Relaxed structures from a DFT study of F on O's site in amorphous In2O3

They can include metastable forms and reference structures, such as a clean host or a free molecule. Learned potentials proposed many of the starting structures, and made any amorphous part.

A periodic cell (FIn72O107, charge +1), relaxed in r2SCAN:
180
Lattice="13.4625 0 0 0 13.4625 0 0 0 13.4625" pbc="T T T"
In 5.365 3.248 0.037
O 11.71 6.813 0.151
O 7.276 7.081 0.228
O 12.433 9.517 0.256
In 0.717 2.837 0.376
O 9.539 4.632 0.501
In 6.966 13.416 0.514
O 1.069 7.23 0.643
In 4.885 10.421 0.616
O 2.811 10.615 0.699
In 5.33 6.707 0.825
In 8.356 10.623 0.846
In 12.403 0.078 0.859
O 5.351 1.238 0.876
O 12.654 4.123 0.902
O 10.903 1.648 0.952
O 8.195 1.589 1.147
In 10.806 8.326 1.237
O 0.236 11.873 1.155
O 6.61 4.155 1.433
O 2.496 3.194 1.525
O 2.921 0.152 1.601
In 8.153 5.781 1.594
In 12.914 6.031 1.744
O 3.424 6.269 1.66
O 5.787 11.994 1.745
In 2.638 8.39 1.782
O 8.394 12.394 1.884
O 0.052 1.633 2.018
In 9.682 0.459 2.35
In 12.782 10.195 2.349
O 4.653 9.18 2.421
In 2.033 11.758 2.359
In 11.757 2.884 2.51
O 9.604 7.127 2.495
O 10.632 10.031 2.642
In 7.793 2.9 2.715
In 4.725 0.152 2.783
O 6.274 6.46 2.751
O 12.551 7.945 2.771
O 1.308 9.758 2.824
O 7.775 9.792 2.78
In 2.794 4.752 2.912
O 11.483 13.021 2.886
In 1.96 1.652 2.976
O 0.945 5.704 3.151
O 9.78 2.241 3.484
O 11.872 4.804 3.471
In 6.347 8.374 3.479
O 8.335 4.817 3.558
In 7.098 11.664 3.649
O 3.669 11.738 3.723
O 1.316 13.239 3.733
O 6.443 0.183 3.894
O 2.685 7.965 4.032
In 9.526 8.634 4.043
O 6.256 2.945 4.051
In 0.592 7.796 4.23
In 10.109 5.481 4.334
O 3.604 1.199 4.373
O 1.867 3.34 4.356
In 6.311 5.018 4.416
O 12.808 11.23 4.382
In 10.7 11.534 4.385
In 12.924 0.058 4.548
O 12.464 2.149 4.492
O 4.178 4.954 4.457
In 3.881 9.746 4.535
O 8.824 12.402 4.64
In 0.138 4.486 4.787
O 7.796 7.904 4.935
O 5.899 10.608 5.161
O 10.655 7.179 5.26
O 5.081 8.028 5.262
In 2.806 12.829 5.301
In 6.55 1.516 5.493
In 3.443 6.61 5.575
O 10.185 9.928 5.588
In 10.714 2.024 5.661
O 1.117 6.285 5.663
In 3.282 2.973 5.888
O 11.221 13.253 5.867
O 10.286 4.12 6.013
O 13.228 8.753 6.035
O 2.436 10.468 5.988
O 8.623 1.722 6.181
In 0.272 10.797 6.247
O 0.912 12.845 6.339
O 6.876 4.556 6.437
In 6.769 8.815 6.485
In 8.757 13.007 6.627
O 13.11 4.062 6.696
O 5.046 2.246 6.818
In 11.149 8.52 6.754
O 6.698 13.401 6.98
O 3.785 4.862 7.067
O 3.946 12.796 7.09
O 2.027 1.952 7.245
In 5.768 11.516 7.231
In 8.602 3.78 7.279
O 2.938 7.595 7.347
O 7.677 10.601 7.392
In 0.692 7.298 7.47
In 11.538 5.015 7.608
O 11.561 1.801 7.724
In 2.905 9.693 7.904
O 4.975 9.686 7.869
In 5.499 4.008 8.007
O 12.098 7.011 8.025
In 0.238 2.638 8.148
O 6.936 7.615 8.144
O 12.654 11.182 8.065
In 11.741 13.141 8.11
In 2.012 13.392 8.115
O 9.746 12.453 8.295
In 5.193 0.652 8.39
O 9.631 5.362 8.355
O 10.042 8.728 8.553
O 1.17 5.686 8.713
O 1.143 8.918 8.732
In 3.163 6.023 8.792
O 8.882 2.534 8.932
O 0.191 0.498 8.985
In 9.072 10.529 8.991
O 2.203 11.419 9.117
O 12.297 3.926 9.308
In 8.213 6.486 9.31
O 6.973 4.735 9.362
O 5.674 2.292 9.499
O 5.649 12.264 9.512
O 3.396 0.612 9.61
In 5.799 8.655 9.582
In 10.79 2.517 9.754
O 4.142 4.466 9.828
In 0.221 10.397 9.8
In 11.217 7.594 9.896
O 1.302 3.03 10.063
O 4.254 7.247 10.089
In 3.33 2.595 10.345
O 11.322 0.593 10.423
In 7.496 2.737 10.431
O 7.535 9.732 10.392
In 0.418 4.94 10.455
In 3.705 12.028 10.517
O 4.504 9.995 10.82
O 9.997 11.215 10.756
O 6.805 7.133 10.861
O 12.242 9.08 10.909
In 13.404 0.322 11.009
In 5.652 5.401 11.034
O 12.384 6.237 11.139
O 9.556 6.945 11.084
In 6.499 11.289 11.348
O 1.723 6.744 11.433
In 3.138 8.463 11.403
O 13.137 11.715 11.384
O 10.428 3.58 11.55
In 9.732 13.121 11.563
O 8.578 1.406 11.721
O 1.372 9.518 11.678
O 2.233 12.825 11.901
O 6.707 3.788 11.994
In 8 8.292 12.126
In 11.331 10.58 12.227
O 3.789 2.312 12.337
In 10.703 5.469 12.345
In 13.401 7.891 12.376
O 4.944 12.287 12.45
F 1.363 4.33 12.472
O 7.947 12.252 12.561
O 0.083 1.163 12.818
In 1.222 11.225 12.845
O 4.545 5.256 12.866
In 3.655 0.403 13.126
O 6.69 9.889 13.137
In 9.456 2.672 13.189
In 2.567 5.987 13.175
O 9.57 9.317 13.227
O 10.935 12.449 13.204
O 3.938 8.148 13.359

A periodic cell (FIn72O107, charge +1), relaxed in HSE06:
180
Lattice="13.4625 0 0 0 13.4625 0 0 0 13.4625" pbc="T T T"
In 5.393 3.242 0.014
O 11.714 6.802 0.156
O 7.247 7.086 0.227
O 12.398 9.509 0.251
In 0.698 2.834 0.394
O 9.507 4.657 0.444
In 6.976 13.42 0.543
O 1.065 7.23 0.648
In 4.896 10.469 0.653
O 2.832 10.614 0.702
In 5.317 6.676 0.827
In 12.421 0.071 0.858
O 5.367 1.243 0.881
In 8.336 10.612 0.873
O 10.929 1.654 0.959
O 12.669 4.114 0.973
O 8.221 1.595 1.126
O 0.245 11.857 1.135
In 10.796 8.326 1.213
O 6.624 4.152 1.416
O 2.94 0.143 1.608
O 2.459 3.175 1.558
In 8.153 5.795 1.58
O 3.418 6.242 1.661
In 12.927 6.037 1.751
In 2.643 8.383 1.776
O 5.796 12.019 1.773
O 8.408 12.397 1.884
O 0.053 1.608 2.021
In 9.701 0.464 2.32
In 12.779 10.177 2.338
O 4.653 9.176 2.41
In 2.029 11.753 2.355
In 11.778 2.864 2.549
O 9.586 7.155 2.459
O 10.64 10.009 2.642
In 7.822 2.911 2.686
In 4.721 0.158 2.8
O 6.279 6.455 2.75
O 12.563 7.933 2.78
O 1.301 9.756 2.789
O 7.738 9.809 2.781
In 2.782 4.742 2.917
O 11.47 12.997 2.874
In 1.95 1.64 2.987
O 0.947 5.704 3.163
O 9.775 2.23 3.467
O 8.349 4.827 3.538
O 11.883 4.78 3.516
In 6.337 8.365 3.474
O 3.647 11.726 3.73
In 7.096 11.664 3.676
O 1.306 13.226 3.728
O 6.411 0.159 3.938
O 6.303 2.923 4.032
O 2.679 7.982 4.025
In 9.528 8.605 4.034
In 0.598 7.806 4.23
O 3.576 1.186 4.37
O 1.868 3.343 4.379
O 4.185 4.996 4.434
In 6.306 4.982 4.388
In 10.117 5.427 4.36
O 12.801 11.22 4.382
In 10.693 11.515 4.382
In 12.912 0.027 4.528
O 12.438 2.096 4.498
In 3.88 9.752 4.537
O 8.818 12.355 4.677
In 0.16 4.52 4.811
O 7.781 7.959 4.931
O 5.886 10.627 5.186
O 10.611 7.145 5.26
O 5.074 8.055 5.255
In 2.8 12.821 5.302
In 6.567 1.518 5.5
In 3.449 6.628 5.559
O 10.207 9.891 5.556
In 10.715 1.989 5.686
O 1.119 6.309 5.665
In 3.251 2.947 5.917
O 11.236 13.233 5.862
O 10.286 4.083 6.031
O 13.222 8.753 6.032
O 2.429 10.447 5.989
O 8.632 1.691 6.199
In 0.272 10.794 6.244
O 0.934 12.83 6.341
O 6.875 4.513 6.414
In 6.764 8.844 6.485
In 8.731 12.979 6.644
O 13.099 4.072 6.699
In 11.144 8.491 6.732
O 5.031 2.234 6.79
O 6.687 13.401 6.997
O 3.792 4.842 7.056
O 3.933 12.798 7.092
In 5.754 11.524 7.24
O 1.996 1.947 7.26
In 8.602 3.797 7.279
O 2.946 7.586 7.338
O 7.665 10.621 7.417
In 0.695 7.31 7.471
In 11.527 5.016 7.618
O 11.576 1.781 7.734
In 2.909 9.692 7.894
O 4.968 9.701 7.885
In 5.5 3.983 7.99
O 12.097 7.008 8.019
O 12.695 11.21 8.07
In 11.749 13.133 8.087
In 1.999 13.389 8.128
In 0.22 2.64 8.152
O 6.96 7.67 8.154
O 9.609 5.413 8.303
O 9.765 12.434 8.278
In 5.174 0.652 8.385
O 10.095 8.78 8.543
O 1.182 5.727 8.726
O 1.146 8.94 8.706
In 3.177 6.007 8.767
O 8.916 2.608 8.947
O 0.192 0.505 9.012
In 9.07 10.533 9.003
O 2.219 11.422 9.123
O 12.286 3.934 9.298
O 6.95 4.756 9.339
In 8.191 6.486 9.305
O 5.733 2.287 9.437
O 5.63 12.278 9.535
O 3.392 0.643 9.602
In 5.79 8.661 9.59
In 10.801 2.52 9.777
O 4.139 4.443 9.814
In 0.239 10.402 9.798
In 11.22 7.623 9.886
O 1.29 3.081 10.053
O 4.241 7.243 10.074
O 11.304 0.599 10.432
In 3.286 2.604 10.365
In 7.501 2.733 10.416
In 0.41 4.973 10.446
O 7.52 9.743 10.414
In 3.711 12.026 10.518
O 4.495 9.984 10.823
O 9.984 11.225 10.771
O 6.795 7.129 10.86
O 12.254 9.092 10.909
In 13.344 0.312 11.019
In 5.638 5.395 11.017
O 12.375 6.26 11.126
O 9.553 6.961 11.056
O 1.702 6.748 11.447
In 3.135 8.455 11.4
In 6.493 11.299 11.365
O 13.163 11.709 11.383
O 10.52 3.588 11.577
In 9.722 13.126 11.575
O 8.641 1.451 11.692
O 1.379 9.517 11.688
O 2.278 12.811 11.917
O 6.69 3.784 11.953
In 7.971 8.297 12.131
In 11.342 10.593 12.216
O 3.824 2.288 12.325
In 10.69 5.5 12.32
In 13.403 7.894 12.381
F 1.354 4.334 12.504
O 4.951 12.275 12.472
O 7.926 12.296 12.554
O 0.097 1.16 12.815
In 1.258 11.23 12.838
O 4.545 5.243 12.857
In 3.679 0.397 13.138
In 9.513 2.683 13.182
In 2.574 6.008 13.172
O 9.534 9.321 13.234
O 6.675 9.914 13.158
O 10.967 12.467 13.175
O 3.888 8.073 13.349

A periodic cell (FIn72O107, charge -1), relaxed in r2SCAN:
180
Lattice="13.4625 0 0 0 13.4625 0 0 0 13.4625" pbc="T T T"
In 0.698 3.111 0.004
O 11.701 6.855 0.223
O 7.281 7.096 0.247
In 5.103 3.24 0.292
O 12.401 9.575 0.289
O 1.07 7.264 0.629
In 4.884 10.374 0.556
In 7.072 13.446 0.602
In 5.279 6.814 0.719
O 2.789 10.591 0.734
In 12.618 0.189 0.843
O 5.38 1.131 0.805
O 12.533 4.314 0.833
O 9.591 4.6 0.762
In 8.312 10.617 0.866
O 11.159 1.671 0.965
O 8.304 1.582 1.189
In 10.772 8.373 1.246
O 0.277 11.893 1.153
O 6.927 3.96 1.258
O 2.991 0.102 1.56
O 3.405 6.376 1.586
In 8.146 5.839 1.665
In 2.631 8.418 1.719
O 5.859 11.927 1.717
O 0.366 2.033 1.839
O 3.448 3.215 1.759
In 12.982 6.141 1.817
O 8.499 12.383 1.93
In 9.887 0.466 2.129
In 11.866 2.956 2.449
O 4.671 9.17 2.418
In 12.789 10.229 2.368
In 2.045 11.768 2.37
O 9.63 7.157 2.556
In 4.77 0.09 2.739
O 6.246 6.387 2.702
O 10.644 10.044 2.671
In 2.183 1.771 2.832
In 7.98 2.883 2.825
O 7.779 9.747 2.789
O 12.579 7.981 2.859
O 1.317 9.761 2.852
O 11.612 13.007 2.868
In 3.009 4.856 2.955
O 1.062 5.654 3.122
O 9.897 2.182 3.476
O 11.953 4.854 3.48
In 6.324 8.317 3.472
O 8.366 4.856 3.634
O 1.381 13.379 3.645
In 7.147 11.638 3.659
O 3.661 11.729 3.753
O 6.473 0.162 3.865
O 6.34 2.971 4.037
O 2.733 7.971 4.057
In 9.527 8.664 4.092
O 1.988 3.376 4.326
In 10.18 5.532 4.313
In 0.66 7.859 4.265
O 3.712 1.195 4.362
O 12.558 2.179 4.41
O 12.877 11.237 4.389
In 10.743 11.58 4.374
In 13.011 0.083 4.52
In 6.381 5.03 4.5
O 4.285 5.064 4.561
In 3.892 9.746 4.58
O 8.828 12.325 4.704
In 0.233 4.478 4.762
O 7.784 7.887 4.938
O 5.911 10.612 5.148
O 10.636 7.194 5.347
O 5.105 8.021 5.283
In 2.838 12.918 5.273
In 6.497 1.497 5.462
In 10.759 2.023 5.567
O 10.241 9.961 5.574
O 1.16 6.311 5.671
In 3.455 6.653 5.662
O 11.274 13.265 5.779
In 3.254 2.958 5.929
O 10.282 4.107 5.951
O 8.612 1.708 6.129
O 13.262 8.754 6.065
O 2.477 10.376 6.098
In 0.361 10.787 6.247
O 0.946 12.859 6.279
O 6.871 4.505 6.512
In 6.781 8.791 6.52
In 8.722 13.008 6.636
O 13.1 4.117 6.657
O 5.015 2.216 6.807
In 11.198 8.591 6.783
O 6.664 13.392 6.973
O 3.739 4.797 7.115
O 3.924 12.771 7.09
O 1.957 1.938 7.244
In 8.632 3.691 7.244
In 5.766 11.483 7.199
O 7.705 10.625 7.384
In 11.477 5.069 7.526
In 0.679 7.293 7.501
O 2.947 7.545 7.473
O 11.594 1.798 7.599
O 5.029 9.626 7.787
In 5.468 3.957 8.041
O 12.659 11.194 8.003
In 11.756 13.167 7.969
In 0.133 2.648 8.117
O 12.068 7.025 8.06
In 2.947 9.643 8.089
In 1.945 13.385 8.12
O 6.915 7.563 8.169
O 9.556 5.323 8.308
O 9.79 12.485 8.262
In 5.133 0.598 8.375
O 10.159 8.893 8.558
O 1.079 5.649 8.714
O 1.107 8.878 8.807
O 8.883 2.487 8.938
In 3.076 5.885 8.853
O 0.109 0.487 8.989
In 9.076 10.588 9.019
O 2.083 11.442 9.072
O 12.171 3.967 9.223
In 8.151 6.409 9.368
O 5.645 2.224 9.458
O 6.89 4.688 9.463
O 5.616 12.212 9.52
O 3.35 0.56 9.608
In 5.713 8.567 9.588
In 0.141 10.392 9.786
O 4.098 4.338 9.856
In 11.149 7.603 9.943
In 10.677 2.743 9.981
O 1.245 3.044 10.04
O 4.218 7.048 10.149
O 7.438 9.757 10.34
In 3.231 2.517 10.377
In 7.42 2.693 10.382
O 4.039 9.765 10.363
In 0.277 4.928 10.454
In 3.655 11.897 10.47
O 11.248 0.831 10.586
O 9.905 11.372 10.811
O 6.683 7.113 10.93
O 9.383 7.174 10.916
O 12.162 9.129 10.942
In 13.278 0.371 11.018
In 5.55 5.347 11.095
O 12.289 6.26 11.21
In 6.625 11.383 11.336
In 3.011 8.224 11.438
O 13.114 11.729 11.374
O 1.676 6.468 11.519
O 9.832 3.856 11.561
O 1.296 9.389 11.741
In 9.732 13.299 11.71
O 8.351 1.424 11.803
F 12.649 3.566 11.828
O 2.277 12.678 11.894
O 6.592 3.64 12.076
In 7.981 8.296 12.09
In 11.275 10.653 12.244
O 3.698 2.23 12.36
In 13.302 7.876 12.421
O 4.897 12.047 12.369
O 7.989 12.272 12.642
O 0.339 1.128 12.797
In 11.118 5.019 12.751
In 1.199 11.149 12.839
O 4.49 5.232 12.927
In 3.68 0.286 13.062
In 8.473 3.171 13.145
O 6.727 9.888 13.076
O 9.562 9.356 13.234
O 11.004 12.547 13.246
In 2.294 5.497 13.312
O 4.068 8.352 13.287

A periodic cell (FIn72O107, charge -1), relaxed in HSE06:
180
Lattice="13.4625 0 0 0 13.4625 0 0 0 13.4625" pbc="T T T"
In 0.686 3.111 0.015
O 11.718 6.854 0.249
O 7.268 7.088 0.232
In 5.096 3.231 0.287
O 12.37 9.565 0.284
O 1.072 7.265 0.645
In 4.888 10.372 0.569
In 7.075 13.443 0.644
In 5.275 6.797 0.711
O 2.805 10.604 0.731
In 12.61 0.165 0.821
O 5.387 1.126 0.81
O 9.565 4.6 0.792
O 12.536 4.319 0.87
In 8.298 10.612 0.882
O 11.19 1.656 1.012
O 0.281 11.883 1.125
O 8.314 1.587 1.178
O 6.916 3.961 1.247
In 10.755 8.379 1.223
O 3.003 0.098 1.56
O 3.408 6.365 1.583
In 8.141 5.861 1.667
In 2.639 8.412 1.72
O 5.858 11.93 1.731
O 0.396 2.042 1.837
O 3.468 3.213 1.78
In 13.007 6.147 1.839
O 8.511 12.385 1.922
In 9.889 0.477 2.146
O 4.666 9.174 2.426
In 12.79 10.207 2.354
In 2.04 11.77 2.357
In 11.912 2.939 2.475
O 9.618 7.181 2.529
In 4.763 0.079 2.747
O 6.26 6.399 2.696
O 10.655 10.015 2.669
In 2.189 1.772 2.837
In 8.001 2.91 2.795
O 1.316 9.766 2.815
O 7.753 9.761 2.787
O 12.608 7.968 2.881
O 11.592 12.967 2.852
In 3.024 4.85 2.961
O 1.08 5.625 3.128
O 9.88 2.176 3.481
O 11.972 4.832 3.514
In 6.311 8.319 3.474
O 8.372 4.873 3.634
O 1.369 13.372 3.628
In 7.14 11.634 3.678
O 3.632 11.725 3.761
O 6.448 0.141 3.887
O 6.387 2.955 4.034
O 2.722 7.994 4.056
In 9.522 8.636 4.084
O 3.687 1.181 4.342
In 10.195 5.483 4.333
In 0.665 7.887 4.284
O 12.541 2.127 4.397
O 2.004 3.383 4.356
O 12.879 11.214 4.377
In 10.739 11.549 4.364
In 12.998 0.048 4.487
In 6.384 4.999 4.494
O 4.308 5.138 4.539
In 3.887 9.762 4.581
O 8.823 12.286 4.72
In 0.264 4.512 4.79
O 7.763 7.94 4.941
O 5.897 10.635 5.167
O 10.6 7.165 5.337
O 5.092 8.061 5.283
In 2.826 12.927 5.266
In 6.522 1.491 5.465
O 10.257 9.923 5.546
In 10.758 1.988 5.557
In 3.457 6.684 5.65
O 1.165 6.34 5.673
O 11.279 13.221 5.741
In 3.222 2.927 5.967
O 10.293 4.072 5.963
O 13.251 8.75 6.075
O 2.461 10.337 6.099
O 8.622 1.678 6.156
In 0.362 10.78 6.233
O 0.962 12.842 6.272
O 6.881 4.464 6.501
In 6.765 8.819 6.523
In 8.703 12.975 6.642
O 13.106 4.143 6.672
O 5.003 2.197 6.769
In 11.187 8.554 6.763
O 6.659 13.384 6.977
O 3.75 4.766 7.108
O 3.91 12.774 7.081
In 8.646 3.691 7.247
In 5.751 11.492 7.207
O 1.924 1.923 7.255
O 7.692 10.639 7.407
O 11.664 1.744 7.517
In 11.464 5.057 7.544
In 0.677 7.296 7.51
O 2.954 7.526 7.473
O 5.016 9.646 7.806
In 11.779 13.143 7.907
In 5.477 3.929 8.023
O 12.704 11.21 7.995
In 0.104 2.63 8.108
O 12.063 7.012 8.06
In 2.943 9.634 8.077
In 1.933 13.374 8.128
O 6.912 7.604 8.173
O 9.819 12.464 8.231
O 9.53 5.375 8.251
In 5.113 0.597 8.364
O 10.213 8.938 8.547
O 1.093 5.69 8.746
In 3.092 5.857 8.833
O 1.11 8.893 8.79
O 0.105 0.469 9.008
O 8.939 2.569 8.967
In 9.081 10.588 9.021
O 2.108 11.438 9.077
O 12.14 3.945 9.224
In 8.129 6.421 9.349
O 5.741 2.215 9.365
O 6.869 4.711 9.453
O 5.593 12.227 9.531
O 3.346 0.6 9.592
In 5.7 8.568 9.597
O 4.095 4.295 9.847
In 0.151 10.395 9.775
In 11.149 7.628 9.942
O 1.209 3.079 10.025
In 10.667 2.784 10.101
O 4.2 7.027 10.144
In 3.158 2.523 10.401
In 7.432 2.71 10.366
In 0.245 4.951 10.443
O 4.043 9.748 10.388
O 7.42 9.777 10.351
In 3.664 11.884 10.47
O 11.234 0.872 10.629
O 9.895 11.381 10.814
O 6.662 7.115 10.926
O 9.354 7.236 10.859
O 12.176 9.139 10.939
In 13.233 0.354 11.02
In 5.536 5.339 11.08
O 12.282 6.287 11.215
In 6.618 11.393 11.346
O 13.138 11.718 11.364
In 3.015 8.208 11.45
O 9.836 3.94 11.613
O 1.666 6.475 11.553
In 9.722 13.302 11.709
O 8.435 1.494 11.762
F 12.638 3.603 11.848
O 1.306 9.378 11.763
O 2.309 12.672 11.897
O 6.591 3.634 12.059
In 7.958 8.301 12.082
In 11.282 10.656 12.227
O 3.72 2.202 12.347
In 13.313 7.876 12.429
O 4.898 12.036 12.373
O 7.958 12.332 12.624
O 0.306 1.135 12.782
In 11.125 5.031 12.822
In 1.231 11.151 12.826
O 4.492 5.222 12.919
In 3.703 0.271 13.069
In 8.454 3.197 13.142
O 6.728 9.907 13.091
O 9.536 9.364 13.236
O 11.023 12.549 13.203
In 2.291 5.493 13.32
O 4.069 8.342 13.3
